Relaxed structures: Pnma YScO3(001) on Pnma NaMgF3(001)

1 cell of YScO3(001) on 1 of NaMgF3(001), with [100] along [100]; the film is strained by −4.3% and −4.8% in the plane and +3.7% along its normal. The learned potential PET-MAD placed the film on the substrate, for up to three pairs of terminations. DFT then relaxed up to 6 Å on each side of the interface, with the rest of the substrate held and the rest of the film rigid, and the same atoms of each slab alone.

The interface (42 F, 14 Mg, 14 Na, 42 O, 14 Sc and 14 Y atoms), relaxed in r2SCAN+rVV10:
140
Lattice="5.4421 0 0 0 7.5526 0 0 0 50.4" pbc="T T F"
F 1.721 0.077 6.593
F 1.722 3.705 6.595
F 5.167 5.665 6.92
Na 2.756 5.667 7.098
Na 2.773 1.891 7.365
F 5.143 1.89 7.513
Mg 0.093 3.841 7.546
Mg 0.093 7.49 7.545
F 3.807 4.049 8.503
F 3.809 7.284 8.504
F 0.989 4.088 9.215
F 0.989 7.242 9.214
F 2.502 1.889 9.619
Mg 2.701 0.003 10.134
Mg 2.701 3.776 10.133
Na 5.118 5.665 10.136
Na 0.245 1.887 10.21
F 2.881 5.666 10.622
F 4.317 0.378 11.212
F 4.317 3.399 11.21
F 1.62 0.381 11.757
F 1.62 3.396 11.757
F 0.173 5.664 12.296
Na 3.017 1.888 12.731
Mg 0 0 12.805
Mg 0 3.776 12.805
Na 2.425 5.664 12.879
F 5.269 1.888 13.314
F 3.822 4.157 13.854
F 3.822 7.172 13.854
F 1.101 4.157 14.391
F 1.101 7.172 14.391
F 2.548 1.888 14.931
Mg 2.721 0 15.44
Mg 2.721 3.776 15.44
Na 5.146 5.664 15.366
Na 0.296 1.888 15.514
F 2.894 5.664 15.949
F 4.341 0.381 16.488
F 4.341 3.396 16.488
F 1.62 0.381 17.026
F 1.62 3.396 17.026
F 0.173 5.664 17.565
Na 3.017 1.888 18
Mg 0 0 18.074
Mg 0 3.776 18.074
Na 2.425 5.664 18.148
F 5.269 1.888 18.583
F 3.825 4.156 19.139
F 3.825 7.173 19.139
F 1.101 4.159 19.662
F 1.101 7.17 19.662
F 2.546 1.888 20.207
Na 5.137 5.664 20.633
Mg 2.713 0.002 20.733
Mg 2.713 3.774 20.733
Na 0.269 1.888 20.804
F 2.883 5.665 21.234
F 4.312 0.391 21.82
F 4.313 3.385 21.819
F 1.584 0.391 22.305
F 1.584 3.385 22.305
F 0.176 5.665 22.804
Na 2.958 1.888 23.27
Mg 0.005 3.801 23.403
Na 2.344 5.664 23.421
Mg 0.005 7.528 23.403
F 5.157 1.888 23.938
F 3.813 4.317 24.428
F 3.814 7.011 24.428
O 0.897 4.086 25.159
O 0.897 7.243 25.16
O 2.509 1.888 25.468
Sc 2.676 0.024 26.127
Sc 2.676 3.752 26.127
Y 5.198 5.665 26.147
Y 0.315 1.888 26.189
O 3.003 5.664 26.787
O 4.383 0.477 27.241
O 4.383 3.299 27.241
O 1.684 0.471 27.854
O 1.682 3.304 27.853
O 0.297 5.665 28.247
Y 3.034 1.889 28.866
Sc 0.005 0.007 28.954
Sc 0.004 3.769 28.953
Y 2.448 5.665 28.97
O 5.166 1.888 29.664
O 3.763 4.258 30.016
O 3.763 7.07 30.017
O 1.046 4.249 30.667
O 1.046 7.08 30.667
O 2.448 1.888 31.017
Sc 2.739 0 31.741
Sc 2.738 3.776 31.741
Y 5.164 5.665 31.693
Y 0.313 1.888 31.789
O 3.028 5.665 32.464
O 4.43 0.474 32.816
O 4.43 3.302 32.816
O 1.709 0.474 33.475
O 1.709 3.302 33.474
O 0.307 5.665 33.827
Sc 0.017 0.001 34.55
Y 3.034 1.889 34.501
Sc 0.017 3.775 34.55
Y 2.443 5.665 34.596
O 5.168 1.888 35.273
O 3.768 4.251 35.624
O 3.766 7.079 35.623
O 1.046 4.249 36.284
O 1.046 7.08 36.284
O 2.448 1.888 36.634
Y 5.164 5.665 37.31
Sc 2.739 0 37.358
Y 0.313 1.888 37.406
Sc 2.738 3.776 37.357
O 3.028 5.665 38.08
O 4.43 0.474 38.432
O 4.43 3.302 38.432
O 1.695 0.516 39.045
O 1.697 3.263 39.046
O 0.322 5.665 39.434
Y 3.075 1.889 40.046
Sc 0.06 3.797 40.178
Y 2.464 5.662 40.225
Sc 0.061 7.532 40.178
O 5.207 1.888 40.881
O 3.717 4.1 41.148
O 3.718 7.225 41.146
O 1.202 4.231 41.807
O 1.206 7.097 41.805
Y 0.243 1.892 42.98
O 2.458 1.89 43.005
Sc 2.992 3.87 42.991
Sc 2.992 7.463 42.987
Y 0.339 5.668 43.302
O 4.809 0.078 43.82
O 4.808 3.703 43.823
O 2.446 5.667 43.833

The strained slab of Pnma YScO3(001) alone (42 O, 14 Sc and 14 Y atoms), relaxed in r2SCAN+rVV10:
70
Lattice="5.4421 0 0 0 7.5526 0 0 0 32" pbc="T T F"
O 3.027 1.89 6.726
O 0.658 3.853 6.732
O 0.658 7.479 6.73
Y 5.141 1.889 7.255
Sc 2.481 0.095 7.555
Sc 2.481 3.684 7.556
O 2.997 5.666 7.582
Y 5.218 5.667 7.565
O 4.257 0.447 8.739
O 4.257 3.33 8.739
O 1.74 0.343 9.391
O 1.741 3.437 9.392
O 0.265 5.666 9.662
Y 3.003 1.889 10.33
Sc 5.409 0.023 10.372
Sc 5.409 3.756 10.372
Y 2.391 5.666 10.488
O 5.152 1.89 11.109
O 3.767 4.289 11.495
O 3.767 7.043 11.494
O 1.034 4.251 12.118
O 1.034 7.081 12.118
O 2.436 1.89 12.468
Y 5.152 5.666 13.144
Sc 2.727 0.002 13.192
Y 0.302 1.89 13.24
Sc 2.726 3.778 13.191
O 3.016 5.666 13.915
O 4.418 0.476 14.267
O 4.418 3.304 14.267
O 1.697 0.475 14.926
O 1.697 3.304 14.925
O 0.295 5.666 15.277
Sc 0.005 0.003 16
Y 3.022 1.89 15.951
Sc 0.005 3.777 16
Y 2.431 5.667 16.047
O 5.157 1.89 16.724
O 3.756 4.253 17.075
O 3.754 7.081 17.074
O 1.034 4.251 17.734
O 1.034 7.081 17.735
O 2.436 1.89 18.085
Sc 2.727 0.002 18.808
Sc 2.726 3.778 18.808
Y 5.152 5.666 18.761
Y 0.302 1.89 18.856
O 3.016 5.666 19.531
O 4.418 0.476 19.883
O 4.418 3.304 19.883
O 1.683 0.518 20.495
O 1.685 3.264 20.497
O 0.31 5.666 20.885
Y 3.064 1.89 21.497
Sc 0.049 3.798 21.629
Sc 0.049 7.533 21.629
Y 2.452 5.663 21.676
O 5.196 1.89 22.332
O 3.706 4.102 22.599
O 3.707 7.226 22.597
O 1.19 4.233 23.258
O 1.194 7.098 23.256
Y 0.231 1.894 24.431
Sc 2.98 3.871 24.442
Sc 2.98 7.465 24.438
O 2.446 1.892 24.456
Y 0.327 5.669 24.753
O 4.798 0.08 25.271
O 4.796 3.705 25.274
O 2.434 5.668 25.284
